Relaxed point defects in AlSbSe3 (Cmc21)

Each is one defect in a periodic cell, named by the atoms that it adds and removes. Nearby atoms may have rearranged, and its site needn't be the most stable one. Unless it was free, the lattice is the bulk crystal's, which may come from another functional.

Se in place of one Sb atom (Al10Sb9Se31, charge +1), relaxed in r2SCAN+rVV10:
50
Lattice="7.9392 0 -6.3373 5.9544 10.96 0 3.9696 0 12.6745" pbc="T T T"
Sb 11.906 7.455 -5.963
Se 9.787 6.391 -4.297
Se 11.892 9.57 -4.234
Se 7.972 1.93 -4.045
Al 9.938 8.518 -3.209
Sb 5.998 3.486 -2.753
Sb 9.977 3.453 -2.768
Se 5.955 1.432 -1.032
Se 9.947 1.395 -1.047
Se 4.007 4.639 -0.994
Se 7.991 4.604 -0.993
Se 11.972 4.595 -0.985
Se 9.889 9.035 -0.934
Se 13.903 9.068 -0.895
Al 3.974 2.491 0.015
Al 7.967 2.453 0.01
Sb 7.924 7.457 0.401
Sb 11.897 7.469 0.357
Se 9.925 6.323 2.12
Se 13.897 6.312 2.109
Se 11.883 9.538 2.115
Se 5.904 6.356 2.18
Se 7.938 9.545 2.155
Se 4.012 1.883 2.282
Se 8.006 1.896 2.289
Al 13.832 8.437 3.151
Al 5.939 8.516 3.161
Al 9.934 8.457 3.151
Sb 5.982 3.463 3.569
Sb 9.934 3.504 3.587
Se 5.975 1.396 5.298
Se 9.948 1.458 5.35
Se 7.962 4.617 5.336
Se 11.941 4.744 5.379
Se 13.786 8.948 5.463
Se 10 8.973 5.462
Al 4 2.443 6.352
Al 7.939 2.471 6.356
Al 11.913 2.58 6.371
Sb 7.91 7.466 6.696
Se 11.889 7.556 6.819
Se 10.062 6.369 8.379
Se 11.873 9.529 8.356
Se 7.882 9.519 8.491
Se 4.007 1.887 8.63
Se 7.945 1.91 8.641
Al 9.881 8.483 9.477
Sb 5.974 3.487 9.903
Se 5.931 1.466 11.678
Se 9.921 9.037 11.741

Al in place of one Se atom (Al11Sb10Se29, charge +1), loosely relaxed in r2SCAN+rVV10:
50
Lattice="7.9392 0 -6.3373 5.9544 10.96 0 3.9696 0 12.6745" pbc="T T T"
Sb 12.018 7.488 -5.787
Se 7.954 1.617 -4.281
Se 10.09 6.37 -4.138
Se 12.031 9.562 -4.053
Sb 5.932 2.909 -3.148
Al 10.055 8.494 -3.067
Sb 9.897 3.418 -2.921
Al 6.748 5.248 -1.265
Se 5.899 1.219 -1.096
Se 9.738 1.508 -1.068
Se 11.665 4.68 -1.144
Se 4.257 4.652 -0.93
Se 9.968 8.991 -0.808
Se 14.017 8.962 -0.728
Se 6.094 9.198 -0.717
Al 7.722 2.828 -0.338
Al 3.974 2.436 -0.124
Sb 7.84 7.373 0.318
Sb 11.859 7.423 0.537
Se 7.839 2.261 2.003
Se 3.887 1.983 2.201
Se 13.953 6.311 2.24
Se 6.052 6.413 2.25
Se 11.948 9.514 2.245
Se 9.968 6.346 2.292
Se 8.047 9.792 2.448
Al 13.909 8.43 3.279
Al 9.9 8.54 3.264
Al 6.18 8.59 3.258
Sb 5.928 3.593 3.48
Sb 9.861 3.638 3.513
Se 9.827 1.334 5.06
Se 5.804 1.425 5.132
Se 11.97 4.514 5.312
Se 7.885 4.584 5.327
Se 13.88 9 5.573
Se 10.004 9.06 5.573
Al 7.862 2.337 6.133
Al 11.843 2.274 6.123
Al 3.859 2.542 6.2
Sb 12.006 7.513 6.837
Sb 7.975 7.561 6.798
Se 7.827 1.676 8.393
Se 3.962 2.052 8.505
Se 11.981 9.517 8.596
Se 8.012 9.488 8.663
Se 10.209 6.205 9.143
Al 10.033 8.495 9.729
Sb 5.887 3.487 9.815
Se 5.983 1.358 11.493

Al in place of one Se atom (Al11Sb10Se29, charge +3), relaxed in r2SCAN+rVV10:
50
Lattice="7.9392 0 -6.3373 5.9544 10.96 0 3.9696 0 12.6745" pbc="T T T"
Sb 11.939 7.635 -6.011
Se 11.846 9.577 -4.159
Se 9.914 6.436 -4.022
Al 9.863 8.604 -3.025
Sb 5.821 3.477 -2.939
Sb 9.751 4.218 -2.654
Se 6.025 1.328 -1.266
Se 9.758 1.294 -1.307
Se 4.08 4.468 -1.24
Se 11.789 4.639 -1.062
Se 7.863 4.754 -0.872
Se 13.824 9.088 -0.783
Se 9.889 9.174 -0.763
Al 3.953 2.223 -0.303
Al 7.907 2.428 -0.139
Sb 7.966 7.479 0.527
Sb 11.847 7.588 0.501
Se 3.847 1.917 2.009
Se 8.016 1.972 2.18
Se 5.948 6.419 2.198
Se 11.888 9.659 2.211
Se 13.842 6.408 2.254
Al 1.56 1.271 2.371
Se 9.841 6.483 2.351
Se 7.844 9.656 2.355
Al 13.861 8.569 3.243
Al 5.835 8.512 3.291
Al 9.963 8.64 3.308
Sb 6.1 3.508 3.473
Sb 10.058 3.423 3.598
Se 5.905 1.365 5.122
Se 7.863 4.544 5.24
Se 9.97 1.32 5.294
Se 12.043 4.352 5.541
Se 13.846 9.158 5.519
Se 9.899 9.167 5.59
Al 3.856 2.355 6.07
Al 7.909 2.359 6.208
Al 12.069 2.122 6.487
Sb 11.799 7.593 6.705
Sb 7.839 7.492 6.834
Se 3.889 1.871 8.398
Se 7.928 1.913 8.519
Se 9.879 6.37 8.536
Se 7.892 9.579 8.519
Se 11.852 9.567 8.541
Al 9.859 8.509 9.551
Sb 5.835 3.412 9.783
Se 5.946 1.213 11.332
Se 9.893 9.09 11.848

Al in place of one Se atom (Al11Sb10Se29, charge -1), loosely relaxed in r2SCAN+rVV10:
50
Lattice="7.9392 0 -6.3373 5.9544 10.96 0 3.9696 0 12.6745" pbc="T T T"
Sb 11.966 7.549 -5.922
Se 8.087 1.804 -4.19
Se 10.016 6.351 -4.198
Se 11.946 9.622 -4.19
Al 9.977 8.503 -3.208
Sb 6.254 3.348 -2.942
Sb 9.654 3.583 -2.707
Se 6.02 1.337 -1.133
Se 11.811 4.679 -1.093
Se 9.754 1.55 -0.938
Se 4.545 4.715 -0.894
Se 9.92 9.004 -0.949
Se 13.864 9.006 -0.838
Al 7.094 4.832 -0.529
Al 4.139 2.498 -0.083
Al 7.788 2.519 0.245
Sb 7.874 7.381 0.309
Sb 11.863 7.477 0.414
Se 11.846 9.554 2.145
Se 3.914 1.992 2.194
Se 9.865 6.341 2.23
Se 13.893 6.372 2.18
Se 5.974 6.458 2.188
Se 7.97 9.877 2.441
Se 7.908 1.691 2.463
Al 9.814 8.544 3.161
Al 13.855 8.531 3.158
Al 6.075 8.65 3.166
Sb 5.907 3.348 3.413
Sb 9.844 3.602 3.691
Se 5.782 1.397 5.238
Se 9.954 1.372 5.257
Se 11.954 4.603 5.256
Se 7.92 4.519 5.425
Se 13.887 9.08 5.43
Se 9.944 9.015 5.476
Al 11.945 2.463 6.225
Al 7.872 2.299 6.255
Al 3.879 2.563 6.27
Sb 7.917 7.47 6.748
Sb 11.896 7.474 6.711
Se 7.835 1.617 8.472
Se 9.96 6.338 8.524
Se 7.931 9.539 8.465
Se 11.914 9.52 8.451
Se 3.962 1.962 8.562
Al 9.94 8.489 9.495
Sb 6.029 3.232 9.608
Se 6.06 1.452 11.594
Se 9.99 9.085 11.752

Al in place of one Se atom (Al11Sb10Se29, charge -3), relaxed in r2SCAN+rVV10:
50
Lattice="7.9392 0 -6.3373 5.9544 10.96 0 3.9696 0 12.6745" pbc="T T T"
Sb 11.958 7.424 -5.938
Se 11.923 9.606 -4.286
Se 9.947 6.412 -4.195
Se 7.999 2.235 -4.006
Al 9.932 8.585 -3.263
Sb 6.078 3.795 -2.579
Sb 9.915 3.899 -2.511
Se 6.031 1.485 -1.084
Se 9.878 1.548 -1.01
Se 9.877 9.005 -0.985
Se 12.128 4.619 -0.894
Al 7.954 4.837 -0.88
Se 13.792 8.946 -0.919
Se 3.893 4.584 -0.84
Al 4.049 2.374 0.007
Al 7.936 2.559 0.201
Sb 7.904 7.301 0.269
Sb 11.813 7.417 0.388
Se 13.868 6.34 2.135
Se 11.827 9.542 2.083
Se 4.053 1.674 2.221
Se 5.926 6.392 2.158
Se 9.828 6.371 2.238
Se 7.999 1.619 2.405
Se 7.873 9.903 2.415
Al 13.821 8.512 3.093
Al 6.016 8.602 3.083
Al 9.752 8.602 3.087
Sb 5.903 3.143 3.357
Sb 9.864 3.474 3.648
Se 11.906 4.643 5.224
Se 5.889 1.322 5.296
Se 9.96 1.405 5.37
Se 7.942 4.519 5.393
Se 9.897 9.017 5.412
Se 13.889 9.041 5.359
Al 3.936 2.443 6.347
Al 7.89 2.363 6.363
Al 11.913 2.586 6.388
Sb 11.876 7.509 6.628
Sb 7.869 7.416 6.678
Se 9.92 6.358 8.423
Se 7.875 9.522 8.381
Se 11.865 9.577 8.375
Se 7.857 1.68 8.572
Se 3.958 1.857 8.627
Al 9.899 8.504 9.406
Sb 6.054 3.265 9.788
Se 5.925 1.397 11.695
Se 9.95 8.977 11.672

Al in place of one Se atom (Al11Sb10Se29, charge +2, atomic moments summing to 0.5 μB), loosely relaxed in r2SCAN+rVV10:
50
Lattice="7.9392 0 -6.3373 5.9544 10.96 0 3.9696 0 12.6745" pbc="T T T"
Sb 11.876 7.624 -6.043
Se 9.801 6.38 -4.157
Se 11.785 9.535 -4.164
Al 9.808 8.501 -3.073
Sb 5.903 3.508 -2.937
Sb 9.75 4.089 -2.724
Se 9.849 1.392 -1.271
Se 4.102 4.495 -1.271
Se 6.09 1.382 -1.22
Se 7.914 4.789 -0.922
Se 12.089 4.658 -0.814
Se 9.845 9.074 -0.81
Se 13.762 9.068 -0.8
Al 3.999 2.28 -0.288
Al 7.981 2.497 -0.103
Sb 7.937 7.459 0.52
Sb 11.826 7.525 0.547
Se 3.835 1.963 2.027
Se 8 2.028 2.195
Se 5.889 6.39 2.217
Se 15.779 9.595 2.18
Se 11.82 9.678 2.219
Al 1.503 1.407 2.316
Se 13.79 6.435 2.301
Se 7.789 9.693 2.33
Se 9.786 6.492 2.366
Al 13.8 8.605 3.243
Al 5.808 8.507 3.267
Al 9.878 8.672 3.302
Sb 10.06 3.355 3.513
Sb 6.038 3.678 3.668
Se 5.979 1.365 5.148
Se 9.992 1.286 5.237
Se 8.007 4.56 5.273
Se 12.107 4.338 5.51
Se 13.794 9.145 5.535
Se 9.828 9.165 5.587
Al 3.98 2.375 6.16
Al 7.979 2.352 6.208
Al 12.1 2.093 6.4
Sb 11.755 7.517 6.706
Sb 7.784 7.523 6.805
Se 3.949 1.756 8.453
Se 8.024 1.915 8.512
Se 9.814 6.366 8.527
Se 11.814 9.523 8.515
Al 9.811 8.509 9.538
Sb 5.85 3.372 9.763
Se 6.045 1.194 11.303
Se 9.853 9.087 11.828

Al in place of one Se atom (Al11Sb10Se29, charge -2, atomic moments summing to 0.5 μB), relaxed in r2SCAN+rVV10:
50
Lattice="7.9392 0 -6.3373 5.9544 10.96 0 3.9696 0 12.6745" pbc="T T T"
Sb 11.963 7.446 -5.948
Se 11.919 9.594 -4.279
Se 9.97 6.374 -4.202
Se 7.966 2.122 -4.038
Al 9.946 8.539 -3.253
Sb 6.109 3.655 -2.638
Sb 9.816 3.76 -2.599
Se 6.025 1.444 -1.054
Se 9.836 1.525 -0.986
Se 11.991 4.626 -0.976
Se 9.896 9.01 -0.983
Se 3.972 4.589 -0.911
Se 13.822 8.964 -0.91
Al 7.935 4.815 -0.804
Al 4.039 2.401 0.002
Al 7.908 2.516 0.252
Sb 7.917 7.339 0.28
Sb 11.832 7.444 0.377
Se 13.875 6.337 2.127
Se 5.947 6.399 2.142
Se 11.838 9.546 2.085
Se 4.026 1.754 2.236
Se 9.842 6.369 2.215
Se 7.891 9.89 2.402
Se 7.965 1.619 2.455
Al 13.833 8.504 3.097
Al 6.024 8.602 3.093
Al 9.771 8.593 3.092
Sb 5.904 3.215 3.404
Sb 9.855 3.48 3.63
Se 11.899 4.639 5.243
Se 5.87 1.365 5.325
Se 9.943 1.407 5.357
Se 7.937 4.548 5.367
Se 9.916 9.018 5.416
Se 13.89 9.046 5.365
Al 3.908 2.477 6.345
Al 11.909 2.552 6.345
Al 7.891 2.403 6.355
Sb 11.896 7.511 6.631
Sb 7.891 7.433 6.681
Se 9.935 6.332 8.437
Se 7.895 9.52 8.399
Se 11.886 9.558 8.395
Se 7.919 1.812 8.6
Se 3.974 1.891 8.623
Al 9.91 8.48 9.418
Sb 6.017 3.351 9.827
Se 5.937 1.408 11.677
Se 9.955 8.988 11.681

Sb in place of one Se atom (Al10Sb11Se29, charge -1), loosely relaxed in r2SCAN+rVV10:
50
Lattice="7.9392 0 -6.3373 5.9544 10.96 0 3.9696 0 12.6745" pbc="T T T"
Sb 11.922 7.46 -5.917
Se 9.94 6.396 -4.167
Se 11.894 9.594 -4.238
Se 7.973 2.016 -4.063
Al 9.912 8.559 -3.195
Sb 6.039 3.629 -2.692
Sb 9.928 3.594 -2.73
Se 5.999 1.411 -1.108
Se 9.926 1.404 -1.106
Se 12.03 4.564 -1.004
Se 3.964 4.563 -0.946
Sb 8.013 4.835 -0.934
Se 13.853 9.035 -0.864
Se 9.921 9.081 -0.916
Al 4.017 2.375 -0.026
Al 7.966 2.386 0.057
Sb 11.857 7.458 0.41
Sb 7.908 7.566 0.408
Se 11.878 9.555 2.12
Se 4.068 1.766 2.22
Se 13.875 6.346 2.151
Se 5.957 6.42 2.196
Se 9.87 6.423 2.224
Se 7.895 9.724 2.236
Se 8.016 1.728 2.318
Al 13.866 8.5 3.146
Al 5.954 8.584 3.171
Al 9.86 8.596 3.174
Sb 5.962 3.314 3.456
Sb 9.916 3.462 3.584
Se 5.94 1.337 5.247
Se 9.943 1.403 5.308
Se 7.948 4.544 5.342
Se 11.931 4.614 5.282
Se 13.887 9.033 5.422
Se 9.913 9.067 5.471
Al 3.97 2.404 6.3
Al 7.913 2.397 6.337
Al 11.925 2.5 6.331
Sb 7.897 7.449 6.721
Sb 11.884 7.489 6.702
Se 7.903 9.538 8.442
Se 11.872 9.567 8.444
Se 9.912 6.37 8.497
Se 7.918 1.788 8.578
Se 3.97 1.863 8.586
Al 9.907 8.518 9.49
Sb 6.028 3.351 9.817
Se 5.941 1.376 11.625
Se 9.903 9.082 11.757

Sb in place of one Al atom (Al9Sb11Se30, charge +2), loosely relaxed in r2SCAN+rVV10:
50
Lattice="7.9392 0 -6.3373 5.9544 10.96 0 3.9696 0 12.6745" pbc="T T T"
Sb 11.885 7.518 -5.926
Se 9.897 6.389 -4.165
Se 11.876 9.575 -4.199
Se 7.975 1.72 -3.963
Al 9.897 8.539 -3.157
Sb 5.99 3.612 -2.685
Sb 10.01 3.553 -2.742
Se 6.023 1.402 -1.084
Se 9.934 1.395 -1.096
Se 4.034 4.582 -1.018
Se 8.006 4.626 -0.981
Se 11.916 4.595 -1.028
Se 9.916 9.099 -0.877
Se 13.882 9.079 -0.87
Al 4.07 2.421 -0.019
Al 7.994 2.448 -0.029
Sb 7.897 7.508 0.413
Sb 11.876 7.538 0.376
Se 9.917 6.318 2.175
Se 13.861 6.305 2.191
Se 5.931 6.378 2.163
Se 11.872 9.54 2.17
Se 7.923 9.557 2.16
Se 3.999 1.893 2.255
Se 7.988 1.918 2.265
Al 5.931 8.521 3.184
Al 9.894 8.469 3.192
Al 13.86 8.465 3.199
Sb 5.942 3.489 3.531
Sb 9.862 3.53 3.5
Se 9.759 1.308 5.168
Se 5.926 1.388 5.246
Se 7.955 4.618 5.301
Se 11.965 4.679 5.442
Se 9.886 9.045 5.473
Se 13.858 9.084 5.466
Sb 11.914 2.321 6.326
Al 3.97 2.424 6.304
Al 7.85 2.477 6.302
Sb 7.908 7.481 6.748
Sb 11.886 7.529 6.734
Se 9.93 6.363 8.497
Se 7.885 9.537 8.5
Se 11.866 9.585 8.465
Se 3.99 1.941 8.598
Se 7.981 1.965 8.593
Al 9.897 8.512 9.517
Sb 6.03 3.482 9.784
Se 6.103 1.288 11.503
Se 9.914 9.077 11.798

Sb in place of one Al atom (Al9Sb11Se30, charge +1, atomic moments summing to 0.7 μB), loosely relaxed in r2SCAN+rVV10:
50
Lattice="7.9392 0 -6.3373 5.9544 10.96 0 3.9696 0 12.6745" pbc="T T T"
Sb 11.889 7.545 -5.946
Se 9.941 6.381 -4.211
Se 11.872 9.596 -4.204
Se 8.021 1.715 -3.874
Al 9.908 8.516 -3.177
Sb 9.99 3.526 -2.784
Sb 6.015 3.576 -2.792
Se 2.449 1.23 -1.262
Se 6.086 1.456 -1.092
Se 8.009 4.716 -1.074
Se 9.946 1.458 -1.025
Se 4.075 4.624 -1.032
Se 11.887 4.665 -0.98
Se 9.935 9.049 -0.893
Se 13.876 9.092 -0.876
Al 7.997 2.574 -0.06
Al 4.146 2.472 -0.024
Sb 7.925 7.523 0.42
Sb 11.889 7.5 0.433
Se 4.021 1.926 2.247
Se 7.904 2.022 2.21
Se 5.932 6.408 2.163
Se 9.892 6.38 2.177
Se 13.854 6.359 2.237
Se 7.918 9.599 2.15
Se 11.866 9.591 2.162
Se 15.804 9.601 2.156
Al 9.896 8.532 3.186
Al 13.846 8.526 3.201
Al 5.933 8.551 3.181
Sb 9.896 3.438 3.592
Sb 5.922 3.555 3.554
Se 9.458 1.227 5.036
Se 5.84 1.457 5.272
Se 7.967 4.668 5.316
Se 9.884 9.052 5.478
Se 13.82 9.071 5.486
Se 11.95 4.2 5.596
Sb 11.934 1.716 6.265
Al 7.802 2.512 6.275
Al 3.942 2.51 6.378
Sb 11.857 7.462 6.728
Sb 7.881 7.514 6.756
Se 11.885 9.546 8.419
Se 8.005 1.979 8.545
Se 9.888 6.406 8.537
Se 4.007 1.895 8.65
Al 9.881 8.577 9.5
Sb 6.034 3.439 9.916
Se 9.928 9.152 11.778
